Relaxed crystal structures

Ti6Ir7Al16 (Fm-3m), relaxed in r2SCAN:
{"group": "Fm-3m", "cell": {"a": 12.08}, "sites": [["Ti", "24e", 0.3226, 0, 0], ["Ir", "4a", 0, 0, 0], ["Ir", "24d", 0, 0.25, 0.25], ["Al", "32f", 0.1203, 0.1203, 0.1203], ["Al", "32f", 0.3417, 0.3417, 0.3417]]}

TiIrZn (P-3m1), relaxed in r2SCAN:
{"group": "P-3m1", "cell": {"a": 4.361, "c": 5.295}, "sites": [["Ti", "2d", "1/3", "2/3", 0.1845], ["Ir", "2d", "1/3", "2/3", 0.6981], ["Zn", "1a", 0, 0, 0], ["Zn", "1b", 0, 0, 0.5]]}

Ti2Ni3Ir3 (Pmmm), relaxed in r2SCAN:
{"group": "Pmmm", "cell": {"a": 3.636, "b": 3.762, "c": 7.576}, "sites": [["Ti", "2q", 0, 0, 0.2477], ["Ni", "1b", 0.5, 0, 0], ["Ni", "1e", 0, 0.5, 0], ["Ni", "1g", 0, 0.5, 0.5], ["Ir", "1d", 0.5, 0, 0.5], ["Ir", "2t", 0.5, 0.5, 0.2409]]}

Ti6VIr5 (Cmmm), relaxed in r2SCAN:
{"group": "Cmmm", "cell": {"a": 4.294, "b": 12.875, "c": 6.398}, "sites": [["Ti", "4k", 0, 0, 0.2429], ["Ti", "8n", 0, 0.3354, 0.245], ["V", "2b", 0.5, 0, 0], ["Ir", "2c", 0.5, 0, 0.5], ["Ir", "4i", 0, 0.1675, 0], ["Ir", "4j", 0, 0.1674, 0.5]]}

TiIrZn (P63/mmc), relaxed in r2SCAN:
{"group": "P6_3/mmc", "cell": {"a": 4.349, "c": 5.306}, "sites": [["Ti", "2a", 0, 0, 0], ["Ir", "2c", "1/3", "2/3", 0.25], ["Zn", "2d", "1/3", "2/3", 0.75]]}
